Relaxed structures from a DFT study of the etch step (*Ge)(*GeH)(*Si)Si(OH) + H2O(g) → (*Ge)(*GeH)Si(OH)2 + *SiH (H2O breaking the Si-Si back bond) on Si0.5Ge0.5(100), with OH on each dimer's Si and H on its Ge, on alternate sides of the row

They can include metastable forms, forms that only their symmetry keeps from distorting, and reference structures, such as a clean host or a free molecule. Many lattices were held, and may come from another functional. Learned potentials proposed many of the starting structures, and made any amorphous part.

A slab (28 Ge, 26 H, 5 O and 28 Si atoms), relaxed in r2SCAN+rVV10 with the first 32 atoms held:
87
Lattice="11.0667 0 0 0 11.0667 0 0 0 27.5" pbc="T T F"
H 3.598 0.842 6.015
H 9.121 0.841 6.005
H 4.704 1.916 6.021
H 10.257 1.954 6.036
H 0.807 3.582 6.037
H 6.372 3.599 6.017
H 1.93 4.685 6.029
H 7.483 4.721 6.046
H 9.133 6.326 6.044
H 3.584 6.371 6
H 4.724 7.489 6.036
H 10.237 7.505 6.044
H 0.831 9.102 6.049
H 6.342 9.119 6.042
H 1.928 10.234 6.017
H 7.467 10.225 6.018
Ge 2.767 0 6.959
Ge 8.3 0 6.959
Si 0 2.767 6.959
Ge 5.533 2.767 6.959
Ge 2.767 5.533 6.959
Si 8.3 5.533 6.959
Si 0 8.3 6.959
Si 5.533 8.3 6.959
Si 1.383 1.383 8.343
Ge 6.917 1.383 8.343
Si 4.15 4.15 8.343
Ge 9.683 4.15 8.343
Si 1.383 6.917 8.343
Si 6.917 6.917 8.343
Ge 4.15 9.683 8.343
Ge 9.683 9.683 8.343
Si 2.72 2.81 9.672
Si 0.048 5.518 9.705
Ge 5.536 5.532 9.725
Ge 2.756 8.277 9.747
Si 8.253 8.301 9.69
Si 5.546 11.049 9.718
Ge 0.005 0.041 9.764
Ge 8.333 2.739 9.792
Ge 4.108 1.385 10.99
Ge 9.659 6.901 10.999
Si 1.366 4.132 11.129
Si 6.94 4.167 11.072
Si 1.402 9.699 11.071
Si 9.718 1.393 11.229
Ge 4.169 6.919 11.228
Ge 6.893 9.657 11.171
Ge 5.525 2.784 12.373
Si 8.271 5.548 12.384
Ge 11.05 8.326 12.383
Si 2.779 11.044 12.378
Si 0.042 2.763 12.566
Ge 2.726 5.497 12.615
Ge 8.337 11.048 12.625
Si 5.535 8.3 12.663
Si 1.444 1.286 13.809
Ge 6.83 1.424 13.918
Ge 9.649 4.225 13.855
Si 6.985 6.853 13.879
Ge 1.292 6.98 13.944
Si 9.76 9.612 13.927
Si 4.078 9.748 13.87
Ge 4.214 4.09 13.968
Si 5.003 0.442 15.107
Ge 3.252 2.163 15.139
Ge 7.785 3.303 15.148
Si 6.08 5.071 15.128
Ge 8.81 7.774 15.142
Ge 2.235 8.895 15.142
Si 0.47 10.616 15.08
Si 10.534 6.028 15.152
O 5.471 8.266 16.127
O 11.06 0.017 16.604
H 2.829 2.481 16.601
H 8.163 2.956 16.613
H 8.421 8.135 16.593
H 2.59 8.565 16.611
O 10.876 5.485 16.685
O 5.757 5.57 16.697
H 5.525 7.506 16.724
H 5.544 9.076 16.652
O 5.419 11.022 16.663
H 0.558 0.664 17.038
H 6.137 0.456 17.064
H 5.471 4.882 17.305
H 0.101 6.153 17.312

A slab (28 Ge, 26 H, 5 O and 28 Si atoms), relaxed in r2SCAN+rVV10 with the first 32 atoms held:
87
Lattice="11.0667 0 0 0 11.0667 0 0 0 27.5" pbc="T T F"
H 3.598 0.842 6.015
H 9.121 0.841 6.005
H 4.704 1.916 6.021
H 10.257 1.954 6.036
H 0.807 3.582 6.037
H 6.372 3.599 6.017
H 1.93 4.685 6.029
H 7.483 4.721 6.046
H 9.133 6.326 6.044
H 3.584 6.371 6
H 4.724 7.489 6.036
H 10.237 7.505 6.044
H 0.831 9.102 6.049
H 6.342 9.119 6.042
H 1.928 10.234 6.017
H 7.467 10.225 6.018
Ge 2.767 0 6.959
Ge 8.3 0 6.959
Si 0 2.767 6.959
Ge 5.533 2.767 6.959
Ge 2.767 5.533 6.959
Si 8.3 5.533 6.959
Si 0 8.3 6.959
Si 5.533 8.3 6.959
Si 1.383 1.383 8.343
Ge 6.917 1.383 8.343
Si 4.15 4.15 8.343
Ge 9.683 4.15 8.343
Si 1.383 6.917 8.343
Si 6.917 6.917 8.343
Ge 4.15 9.683 8.343
Ge 9.683 9.683 8.343
Si 5.535 0.01 9.709
Si 2.726 2.809 9.686
Si 0.071 5.509 9.715
Ge 5.532 5.53 9.725
Ge 2.757 8.263 9.744
Si 8.262 8.293 9.68
Ge 0.002 0.042 9.764
Ge 8.319 2.743 9.791
Ge 4.124 1.411 11.028
Ge 9.674 6.893 10.991
Si 6.918 4.16 11.079
Si 1.402 9.686 11.056
Ge 6.907 9.692 11.111
Si 9.708 1.4 11.22
Si 1.396 4.132 11.169
Ge 4.165 6.906 11.236
Si 8.269 5.54 12.355
Ge 11.062 8.311 12.381
Si 2.764 11.04 12.357
Ge 5.535 2.808 12.452
Si 0.012 2.774 12.565
Si 5.536 8.367 12.571
Ge 8.34 11.031 12.604
Ge 2.781 5.476 12.705
Si 7.003 6.949 13.732
Si 1.379 1.241 13.765
Si 4.071 9.745 13.844
Ge 6.841 1.372 13.927
Ge 9.599 4.23 13.868
Si 9.75 9.586 13.915
Ge 1.281 6.964 13.963
Ge 4.24 4.037 14.139
H 6.093 6.046 14.482
Si 4.947 0.452 15.094
Ge 3.135 2.094 15.112
Ge 8.763 7.775 15.127
Ge 2.235 8.882 15.134
Si 0.45 10.59 15.069
Si 10.499 6.028 15.165
Ge 7.907 3.123 15.252
Si 5.857 4.205 16.003
H 8.566 2.532 16.525
H 8.304 8.171 16.548
H 2.691 2.332 16.576
H 2.642 8.561 16.594
O 11.051 11.062 16.592
O 5.294 0.249 16.725
O 10.835 5.482 16.694
O 5.936 5.656 16.781
H 6.044 10.751 16.941
H 0.553 0.638 17.029
H 5.429 2.238 17.15
O 5.36 3.203 17.214
H 0.247 6.083 17.274
H 5.875 5.55 17.737

A slab (28 Ge, 26 H, 5 O and 28 Si atoms), relaxed in r2SCAN+rVV10 with the first 32 atoms held:
87
Lattice="11.0667 0 0 0 11.0667 0 0 0 27.5" pbc="T T F"
H 3.598 0.842 6.015
H 9.121 0.841 6.005
H 4.704 1.916 6.021
H 10.257 1.954 6.036
H 0.807 3.582 6.037
H 6.372 3.599 6.017
H 1.93 4.685 6.029
H 7.483 4.721 6.046
H 9.133 6.326 6.044
H 3.584 6.371 6
H 4.724 7.489 6.036
H 10.237 7.505 6.044
H 0.831 9.102 6.049
H 6.342 9.119 6.042
H 1.928 10.234 6.017
H 7.467 10.225 6.018
Ge 2.767 0 6.959
Ge 8.3 0 6.959
Si 0 2.767 6.959
Ge 5.533 2.767 6.959
Ge 2.767 5.533 6.959
Si 8.3 5.533 6.959
Si 0 8.3 6.959
Si 5.533 8.3 6.959
Si 1.383 1.383 8.343
Ge 6.917 1.383 8.343
Si 4.15 4.15 8.343
Ge 9.683 4.15 8.343
Si 1.383 6.917 8.343
Si 6.917 6.917 8.343
Ge 4.15 9.683 8.343
Ge 9.683 9.683 8.343
Si 2.721 2.809 9.674
Si 0.052 5.517 9.705
Ge 5.537 5.529 9.726
Ge 2.757 8.275 9.747
Si 8.253 8.302 9.689
Si 5.546 11.051 9.718
Ge 0.004 0.042 9.764
Ge 8.333 2.739 9.792
Ge 4.115 1.391 10.996
Ge 9.661 6.901 10.993
Si 1.368 4.132 11.132
Si 6.936 4.162 11.074
Si 1.4 9.697 11.068
Si 9.722 1.397 11.23
Ge 4.163 6.91 11.228
Ge 6.899 9.666 11.17
Ge 5.522 2.791 12.391
Si 8.278 5.542 12.374
Ge 11.044 8.328 12.38
Si 2.772 11.049 12.371
Si 0.042 2.77 12.571
Ge 2.733 5.481 12.629
Si 5.541 8.293 12.647
Ge 8.338 11.059 12.627
Si 1.454 1.295 13.813
Si 4.084 9.75 13.848
Ge 6.84 1.435 13.931
Ge 9.637 4.223 13.863
Si 6.981 6.833 13.858
Ge 1.279 6.97 13.936
Si 9.754 9.614 13.925
Ge 4.23 4.096 14.002
Si 5.013 0.428 15.101
Ge 8.788 7.781 15.135
Ge 2.216 8.901 15.104
Si 0.461 10.633 15.073
Ge 3.263 2.159 15.155
Ge 7.778 3.314 15.178
Si 6.083 5.092 15.188
Si 10.518 6.031 15.159
O -0.001 0.012 16.605
H 2.824 2.455 16.612
H 8.2 2.941 16.619
H 8.364 8.152 16.576
H 2.551 8.574 16.593
O 5.43 10.912 16.622
O 5.791 5.517 16.74
O 10.867 5.476 16.681
H 5.681 6.479 16.913
H 0.545 0.675 17.039
H 4.279 8.205 17.001
H 5.557 9.035 16.957
O 5.239 8.124 17.075
H 5.913 0.453 17.191
H 0.029 6.131 17.347

A slab (28 Ge, 26 H, 5 O and 28 Si atoms), relaxed in r2SCAN+rVV10 with the first 32 atoms held:
87
Lattice="11.0667 0 0 0 11.0667 0 0 0 27.5" pbc="T T F"
H 3.598 0.842 6.015
H 9.121 0.841 6.005
H 4.704 1.916 6.021
H 10.257 1.954 6.036
H 0.807 3.582 6.037
H 6.372 3.599 6.017
H 1.93 4.685 6.029
H 7.483 4.721 6.046
H 9.133 6.326 6.044
H 3.584 6.371 6
H 4.724 7.489 6.036
H 10.237 7.505 6.044
H 0.831 9.102 6.049
H 6.342 9.119 6.042
H 1.928 10.234 6.017
H 7.467 10.225 6.018
Ge 2.767 0 6.959
Ge 8.3 0 6.959
Si 0 2.767 6.959
Ge 5.533 2.767 6.959
Ge 2.767 5.533 6.959
Si 8.3 5.533 6.959
Si 0 8.3 6.959
Si 5.533 8.3 6.959
Si 1.383 1.383 8.343
Ge 6.917 1.383 8.343
Si 4.15 4.15 8.343
Ge 9.683 4.15 8.343
Si 1.383 6.917 8.343
Si 6.917 6.917 8.343
Ge 4.15 9.683 8.343
Ge 9.683 9.683 8.343
Si 2.721 2.811 9.673
Si 0.053 5.515 9.706
Ge 5.532 5.531 9.727
Ge 2.753 8.278 9.745
Si 8.256 8.302 9.687
Si 5.547 11.051 9.718
Ge 0.003 0.04 9.765
Ge 8.333 2.739 9.79
Ge 4.11 1.389 10.993
Ge 9.665 6.904 10.994
Si 1.37 4.131 11.135
Si 6.933 4.161 11.07
Si 1.398 9.693 11.072
Si 9.723 1.4 11.227
Ge 4.155 6.914 11.227
Ge 6.905 9.666 11.168
Ge 5.526 2.782 12.388
Si 8.277 5.541 12.363
Ge 11.058 8.315 12.393
Si 2.768 11.051 12.37
Si 0.04 2.767 12.57
Ge 2.721 5.493 12.636
Si 5.532 8.303 12.638
Ge 8.345 11.061 12.625
Si 1.448 1.288 13.818
Ge 9.655 4.248 13.849
Si 6.977 6.843 13.841
Si 4.079 9.757 13.844
Ge 6.83 1.419 13.933
Si 9.768 9.619 13.92
Ge 4.213 4.086 13.991
Ge 1.284 6.972 13.981
Si 5.008 0.417 15.124
Ge 7.806 3.301 15.14
Si 6.103 5.056 15.125
Ge 8.783 7.791 15.113
Ge 2.253 8.891 15.145
Si 0.478 10.615 15.091
Ge 3.261 2.15 15.152
Si 10.514 6.045 15.197
H 8.33 8.204 16.537
O 11.053 0.002 16.61
H 2.821 2.472 16.605
H 8.188 2.978 16.607
H 2.669 8.562 16.599
O 5.385 10.918 16.64
O 10.857 5.619 16.743
O 5.898 5.426 16.752
H 5.209 6.063 16.971
H 0.564 0.608 17.085
H 5.914 0.431 17.196
H 10.055 5.512 17.3
H 7.592 5.513 17.721
O 8.459 5.699 18.124
H 8.437 6.646 18.296

A slab (28 Ge, 26 H, 5 O and 28 Si atoms), relaxed in r2SCAN+rVV10 with the first 32 atoms held:
87
Lattice="11.0667 0 0 0 11.0667 0 0 0 27.5" pbc="T T F"
H 3.598 0.842 6.015
H 9.121 0.841 6.005
H 4.704 1.916 6.021
H 10.257 1.954 6.036
H 0.807 3.582 6.037
H 6.372 3.599 6.017
H 1.93 4.685 6.029
H 7.483 4.721 6.046
H 9.133 6.326 6.044
H 3.584 6.371 6
H 4.724 7.489 6.036
H 10.237 7.505 6.044
H 0.831 9.102 6.049
H 6.342 9.119 6.042
H 1.928 10.234 6.017
H 7.467 10.225 6.018
Ge 2.767 0 6.959
Ge 8.3 0 6.959
Si 0 2.767 6.959
Ge 5.533 2.767 6.959
Ge 2.767 5.533 6.959
Si 8.3 5.533 6.959
Si 0 8.3 6.959
Si 5.533 8.3 6.959
Si 1.383 1.383 8.343
Ge 6.917 1.383 8.343
Si 4.15 4.15 8.343
Ge 9.683 4.15 8.343
Si 1.383 6.917 8.343
Si 6.917 6.917 8.343
Ge 4.15 9.683 8.343
Ge 9.683 9.683 8.343
Si 2.723 2.81 9.673
Si 0.054 5.515 9.705
Ge 5.532 5.532 9.727
Ge 2.754 8.277 9.746
Si 8.256 8.302 9.686
Si 5.545 11.053 9.719
Ge 0.002 0.041 9.765
Ge 8.332 2.741 9.791
Ge 4.112 1.392 10.998
Ge 9.664 6.903 10.992
Si 1.372 4.13 11.133
Si 6.93 4.16 11.071
Si 1.398 9.695 11.071
Si 9.719 1.4 11.228
Ge 4.155 6.915 11.23
Ge 6.903 9.665 11.166
Ge 5.527 2.783 12.397
Si 8.275 5.545 12.361
Ge 11.054 8.317 12.391
Si 2.769 11.052 12.37
Si 0.044 2.765 12.568
Ge 2.726 5.484 12.636
Si 5.535 8.304 12.639
Ge 8.336 11.064 12.626
Si 1.445 1.286 13.822
Ge 9.641 4.23 13.845
Si 6.966 6.829 13.841
Si 4.088 9.767 13.844
Ge 6.832 1.422 13.948
Si 9.766 9.624 13.918
Ge 4.225 4.094 14.002
Ge 1.293 6.976 13.974
Si 4.989 0.447 15.139
Si 10.479 6.067 15.144
Ge 8.76 7.805 15.108
Ge 2.265 8.892 15.139
Si 0.486 10.601 15.09
Ge 3.247 2.167 15.155
Ge 7.791 3.311 15.155
Si 6.08 5.079 15.176
H 2.805 2.479 16.609
H 8.223 2.966 16.6
H 8.345 8.175 16.554
H 2.667 8.565 16.597
O -0.001 11.025 16.621
O 5.287 0.066 16.725
O 5.739 5.507 16.724
O 10.661 5.689 16.773
H 5.98 10.487 16.897
H 0.302 5.076 16.999
H 0.678 0.31 17.204
H 6.539 5.557 17.293
H 8.987 5.548 17.692
O 8.124 5.607 18.141
H 8.199 6.387 18.7

A slab (28 Ge, 26 H, 5 O and 28 Si atoms), relaxed in r2SCAN+rVV10 with the first 32 atoms held:
87
Lattice="11.0667 0 0 0 11.0667 0 0 0 27.5" pbc="T T F"
H 3.598 0.842 6.015
H 9.121 0.841 6.005
H 4.704 1.916 6.021
H 10.257 1.954 6.036
H 0.807 3.582 6.037
H 6.372 3.599 6.017
H 1.93 4.685 6.029
H 7.483 4.721 6.046
H 9.133 6.326 6.044
H 3.584 6.371 6
H 4.724 7.489 6.036
H 10.237 7.505 6.044
H 0.831 9.102 6.049
H 6.342 9.119 6.042
H 1.928 10.234 6.017
H 7.467 10.225 6.018
Ge 2.767 0 6.959
Ge 8.3 0 6.959
Si 0 2.767 6.959
Ge 5.533 2.767 6.959
Ge 2.767 5.533 6.959
Si 8.3 5.533 6.959
Si 0 8.3 6.959
Si 5.533 8.3 6.959
Si 1.383 1.383 8.343
Ge 6.917 1.383 8.343
Si 4.15 4.15 8.343
Ge 9.683 4.15 8.343
Si 1.383 6.917 8.343
Si 6.917 6.917 8.343
Ge 4.15 9.683 8.343
Ge 9.683 9.683 8.343
Si 2.722 2.809 9.672
Si 0.053 5.516 9.706
Ge 5.532 5.533 9.727
Ge 2.753 8.277 9.746
Si 8.255 8.302 9.687
Si 5.546 11.051 9.719
Ge 0.003 0.04 9.766
Ge 8.331 2.742 9.791
Ge 4.111 1.389 10.995
Ge 9.664 6.903 10.994
Si 1.37 4.13 11.132
Si 6.93 4.162 11.071
Si 1.4 9.695 11.074
Si 9.719 1.399 11.226
Ge 4.156 6.916 11.23
Ge 6.902 9.664 11.168
Ge 5.522 2.786 12.39
Si 8.272 5.546 12.365
Ge 11.053 8.318 12.393
Si 2.771 11.05 12.374
Si 0.043 2.764 12.567
Ge 2.725 5.486 12.633
Si 5.535 8.301 12.645
Ge 8.338 11.062 12.624
Si 1.443 1.285 13.82
Ge 9.642 4.23 13.845
Ge 6.828 1.422 13.933
Si 6.965 6.83 13.85
Si 9.766 9.625 13.921
Si 4.084 9.757 13.852
Ge 4.219 4.092 13.995
Ge 1.289 6.971 13.975
Si 5.004 0.427 15.129
Ge 3.253 2.158 15.146
Ge 7.785 3.31 15.144
Si 10.472 6.069 15.147
Ge 8.758 7.811 15.114
Ge 2.259 8.884 15.145
Si 0.485 10.601 15.091
Si 6.071 5.073 15.172
H 2.809 2.475 16.601
H 8.207 2.957 16.594
H 8.352 8.183 16.558
H 2.659 8.556 16.602
O 0.006 11.035 16.623
O 5.726 5.468 16.728
O 5.376 10.96 16.656
O 10.651 5.687 16.775
H 0.29 5.071 16.999
H 0.683 0.36 17.183
H 5.899 0.49 17.2
H 6.529 5.541 17.291
H 8.962 5.55 17.693
O 8.101 5.642 18.14
H 8.153 6.502 18.569

A slab (28 Ge, 26 H, 5 O and 28 Si atoms), relaxed in r2SCAN+rVV10 with the first 32 atoms held:
87
Lattice="11.0667 0 0 0 11.0667 0 0 0 27.5" pbc="T T F"
H 3.598 0.842 6.015
H 9.121 0.841 6.005
H 4.704 1.916 6.021
H 10.257 1.954 6.036
H 0.807 3.582 6.037
H 6.372 3.599 6.017
H 1.93 4.685 6.029
H 7.483 4.721 6.046
H 9.133 6.326 6.044
H 3.584 6.371 6
H 4.724 7.489 6.036
H 10.237 7.505 6.044
H 0.831 9.102 6.049
H 6.342 9.119 6.042
H 1.928 10.234 6.017
H 7.467 10.225 6.018
Ge 2.767 0 6.959
Ge 8.3 0 6.959
Si 0 2.767 6.959
Ge 5.533 2.767 6.959
Ge 2.767 5.533 6.959
Si 8.3 5.533 6.959
Si 0 8.3 6.959
Si 5.533 8.3 6.959
Si 1.383 1.383 8.343
Ge 6.917 1.383 8.343
Si 4.15 4.15 8.343
Ge 9.683 4.15 8.343
Si 1.383 6.917 8.343
Si 6.917 6.917 8.343
Ge 4.15 9.683 8.343
Ge 9.683 9.683 8.343
Si 5.536 0.009 9.709
Si 2.728 2.809 9.685
Si 0.07 5.51 9.716
Ge 5.532 5.529 9.725
Ge 2.754 8.265 9.744
Si 8.263 8.293 9.68
Ge 0 0.043 9.765
Ge 8.319 2.743 9.791
Ge 4.124 1.409 11.027
Ge 9.671 6.893 10.994
Si 6.912 4.153 11.081
Si 1.399 9.687 11.057
Ge 6.912 9.695 11.111
Si 9.708 1.402 11.221
Si 1.397 4.133 11.167
Ge 4.162 6.906 11.234
Si 8.268 5.53 12.356
Ge 11.062 8.309 12.385
Si 2.761 11.044 12.356
Ge 5.536 2.795 12.458
Si 0.016 2.774 12.563
Si 5.53 8.373 12.564
Ge 8.337 11.041 12.611
Ge 2.78 5.477 12.704
Si 7.02 6.971 13.718
Si 1.389 1.252 13.77
Si 4.07 9.753 13.838
Ge 6.831 1.362 13.946
Ge 9.606 4.229 13.868
Si 9.764 9.605 13.914
Ge 1.283 6.963 13.968
Ge 4.239 4.034 14.136
H 6.118 6.082 14.512
Si 4.961 0.411 15.133
Ge 3.162 2.078 15.119
Ge 8.78 7.796 15.12
Ge 2.242 8.882 15.132
Si 0.467 10.598 15.071
Si 10.495 6.034 15.164
Ge 7.932 3.104 15.251
Si 5.89 4.205 15.974
H 8.583 2.54 16.536
H 6.067 6.393 16.533
H 8.295 8.165 16.542
O 0.017 0.002 16.598
H 2.685 2.341 16.576
H 2.649 8.566 16.591
O 10.807 5.493 16.701
O 5.333 11.008 16.676
O 5.895 5.538 16.939
H 0.577 0.665 17.016
O 5.441 3.023 17.062
H 5.611 0.691 17.22
H 11.051 6.156 17.353
H 4.841 3.324 17.753

A slab (28 Ge, 26 H, 5 O and 28 Si atoms), relaxed in r2SCAN+rVV10 with the first 32 atoms held:
87
Lattice="11.0667 0 0 0 11.0667 0 0 0 27.5" pbc="T T F"
H 3.598 0.842 6.015
H 9.121 0.841 6.005
H 4.704 1.916 6.021
H 10.257 1.954 6.036
H 0.807 3.582 6.037
H 6.372 3.599 6.017
H 1.93 4.685 6.029
H 7.483 4.721 6.046
H 9.133 6.326 6.044
H 3.584 6.371 6
H 4.724 7.489 6.036
H 10.237 7.505 6.044
H 0.831 9.102 6.049
H 6.342 9.119 6.042
H 1.928 10.234 6.017
H 7.467 10.225 6.018
Ge 2.767 0 6.959
Ge 8.3 0 6.959
Si 0 2.767 6.959
Ge 5.533 2.767 6.959
Ge 2.767 5.533 6.959
Si 8.3 5.533 6.959
Si 0 8.3 6.959
Si 5.533 8.3 6.959
Si 1.383 1.383 8.343
Ge 6.917 1.383 8.343
Si 4.15 4.15 8.343
Ge 9.683 4.15 8.343
Si 1.383 6.917 8.343
Si 6.917 6.917 8.343
Ge 4.15 9.683 8.343
Ge 9.683 9.683 8.343
Si 5.536 0.01 9.71
Si 2.726 2.809 9.686
Si 0.07 5.509 9.716
Ge 5.531 5.531 9.724
Ge 2.756 8.264 9.744
Si 8.263 8.292 9.68
Ge 0.001 0.042 9.764
Ge 8.319 2.742 9.79
Ge 4.125 1.412 11.028
Ge 9.672 6.891 10.995
Si 6.918 4.16 11.077
Si 1.401 9.685 11.056
Ge 6.909 9.692 11.111
Si 9.709 1.402 11.22
Si 1.398 4.134 11.17
Ge 4.163 6.907 11.236
Si 8.265 5.538 12.359
Ge 11.062 8.309 12.383
Si 2.763 11.041 12.355
Ge 5.535 2.809 12.452
Si 0.013 2.776 12.566
Si 5.535 8.368 12.57
Ge 8.343 11.032 12.603
Ge 2.782 5.477 12.708
Si 7.002 6.952 13.734
Si 1.382 1.244 13.765
Si 4.069 9.745 13.842
Ge 6.84 1.369 13.924
Ge 9.597 4.229 13.871
Si 9.754 9.589 13.915
Ge 1.279 6.961 13.968
Ge 4.247 4.04 14.143
H 6.093 6.056 14.495
Si 4.945 0.452 15.092
Ge 3.138 2.097 15.11
Ge 8.762 7.782 15.127
Ge 2.235 8.882 15.133
Si 0.454 10.592 15.069
Si 10.492 6.03 15.168
Ge 7.913 3.111 15.255
Si 5.868 4.198 16.009
H 8.573 2.518 16.526
H 8.3 8.176 16.548
H 2.696 2.327 16.576
H 2.643 8.568 16.594
O 11.058 11.062 16.593
O 5.289 0.247 16.723
O 10.818 5.483 16.7
O 5.963 5.646 16.79
H 6.038 10.747 16.939
H 0.561 0.638 17.029
H 5.424 2.232 17.152
O 5.362 3.197 17.218
H 0.166 6.105 17.305
H 5.863 5.54 17.743

A slab (28 Ge, 26 H, 5 O and 28 Si atoms), relaxed in r2SCAN+rVV10 with the first 32 atoms held:
87
Lattice="11.0667 0 0 0 11.0667 0 0 0 27.5" pbc="T T F"
H 3.598 0.842 6.015
H 9.121 0.841 6.005
H 4.704 1.916 6.021
H 10.257 1.954 6.036
H 0.807 3.582 6.037
H 6.372 3.599 6.017
H 1.93 4.685 6.029
H 7.483 4.721 6.046
H 9.133 6.326 6.044
H 3.584 6.371 6
H 4.724 7.489 6.036
H 10.237 7.505 6.044
H 0.831 9.102 6.049
H 6.342 9.119 6.042
H 1.928 10.234 6.017
H 7.467 10.225 6.018
Ge 2.767 0 6.959
Ge 8.3 0 6.959
Si 0 2.767 6.959
Ge 5.533 2.767 6.959
Ge 2.767 5.533 6.959
Si 8.3 5.533 6.959
Si 0 8.3 6.959
Si 5.533 8.3 6.959
Si 1.383 1.383 8.343
Ge 6.917 1.383 8.343
Si 4.15 4.15 8.343
Ge 9.683 4.15 8.343
Si 1.383 6.917 8.343
Si 6.917 6.917 8.343
Ge 4.15 9.683 8.343
Ge 9.683 9.683 8.343
Si 5.534 0.013 9.708
Si 2.726 2.81 9.687
Si 0.072 5.508 9.717
Ge 5.532 5.531 9.725
Ge 2.756 8.263 9.743
Si 8.264 8.291 9.68
Ge 0.002 0.042 9.764
Ge 8.319 2.742 9.791
Ge 4.125 1.414 11.03
Ge 9.672 6.888 10.994
Si 6.912 4.155 11.078
Si 1.401 9.685 11.056
Ge 6.911 9.697 11.104
Si 9.711 1.403 11.22
Si 1.399 4.133 11.174
Ge 4.161 6.903 11.237
Si 8.27 5.525 12.356
Ge -0.001 8.303 12.382
Si 2.761 11.042 12.355
Ge 5.531 2.811 12.461
Si 0.013 2.775 12.568
Si 5.531 8.378 12.557
Ge 8.34 11.035 12.601
Ge 2.789 5.469 12.717
Si 7.014 6.968 13.705
Si 1.386 1.246 13.768
Si 4.068 9.747 13.841
Ge 6.84 1.369 13.926
Ge 9.592 4.219 13.879
Si 9.761 9.598 13.906
Ge 1.283 6.958 13.971
Ge 4.26 4.044 14.167
H 6.096 6.085 14.481
Si 4.947 0.449 15.093
Ge 3.141 2.097 15.116
Ge 8.778 7.785 15.113
Ge 2.236 8.882 15.135
Si 0.458 10.594 15.071
Si 10.498 6.02 15.169
Ge 7.914 3.096 15.274
Si 5.876 4.177 16.065
H 6.214 6.362 16.411
H 8.599 2.481 16.519
H 8.286 8.168 16.532
H 2.693 2.317 16.58
H 2.649 8.567 16.594
O 11.048 11.053 16.592
O 5.291 0.237 16.721
O 10.812 5.468 16.696
O 5.975 5.576 16.911
H 6.054 10.76 16.946
H 0.553 0.609 17.054
H 5.423 2.202 17.158
O 5.341 3.165 17.232
H 0.138 6.081 17.325

A slab (28 Ge, 26 H, 5 O and 28 Si atoms), relaxed in r2SCAN+rVV10 with the first 32 atoms held:
87
Lattice="11.0667 0 0 0 11.0667 0 0 0 27.5" pbc="T T F"
H 3.598 0.842 6.015
H 9.121 0.841 6.006
H 4.704 1.916 6.021
H 10.257 1.954 6.036
H 0.807 3.582 6.037
H 6.372 3.599 6.017
H 1.93 4.685 6.029
H 7.483 4.721 6.046
H 9.133 6.326 6.044
H 3.584 6.371 6
H 4.724 7.488 6.036
H 10.237 7.505 6.044
H 0.831 9.102 6.049
H 6.342 9.119 6.042
H 1.928 10.234 6.017
H 7.467 10.225 6.018
Ge 2.767 0 6.959
Ge 8.3 0 6.959
Si 0 2.767 6.959
Ge 5.533 2.767 6.959
Ge 2.767 5.533 6.959
Si 8.3 5.533 6.959
Si 0 8.3 6.959
Si 5.533 8.3 6.959
Si 1.383 1.383 8.343
Ge 6.917 1.383 8.343
Si 4.15 4.15 8.343
Ge 9.683 4.15 8.343
Si 1.383 6.917 8.343
Si 6.917 6.917 8.343
Ge 4.15 9.683 8.343
Ge 9.683 9.683 8.343
Si 5.536 0.009 9.71
Si 2.727 2.809 9.686
Si 0.07 5.509 9.716
Ge 5.532 5.53 9.725
Ge 2.755 8.264 9.746
Si 8.263 8.293 9.682
Ge 0.001 0.04 9.765
Ge 8.319 2.742 9.792
Ge 4.123 1.409 11.028
Ge 9.672 6.893 10.995
Si 6.912 4.154 11.081
Si 1.4 9.685 11.061
Ge 6.912 9.696 11.114
Si 9.709 1.4 11.221
Si 1.396 4.132 11.169
Ge 4.164 6.907 11.237
Si 8.267 5.532 12.355
Ge 11.062 8.308 12.39
Si 2.761 11.044 12.36
Ge 5.537 2.796 12.459
Si 0.015 2.771 12.564
Si 5.531 8.375 12.569
Ge 8.341 11.038 12.614
Ge 2.779 5.476 12.707
Si 7.021 6.971 13.72
Si 1.385 1.249 13.774
Si 4.07 9.753 13.843
Ge 6.83 1.358 13.947
Ge 9.61 4.236 13.864
Si 9.761 9.598 13.921
Ge 1.289 6.967 13.975
Ge 4.236 4.032 14.136
H 6.114 6.078 14.502
Si 4.958 0.414 15.138
Ge 3.158 2.079 15.119
Ge 8.778 7.788 15.131
Ge 2.246 8.882 15.142
Si 0.465 10.592 15.077
Ge 7.925 3.111 15.241
Si 10.512 6.039 15.171
Si 5.886 4.216 15.97
H 8.579 2.559 16.535
H 6.017 6.413 16.508
H 8.29 8.164 16.549
H 2.686 2.349 16.575
H 2.661 8.563 16.596
O 11.064 11.063 16.598
O 10.969 5.618 16.707
O 5.324 11.021 16.685
O 5.913 5.554 16.929
H 0.638 0.514 17.095
O 5.447 3.043 17.071
H 5.595 0.708 17.226
H 10.293 5.226 17.269
H 4.809 3.337 17.732
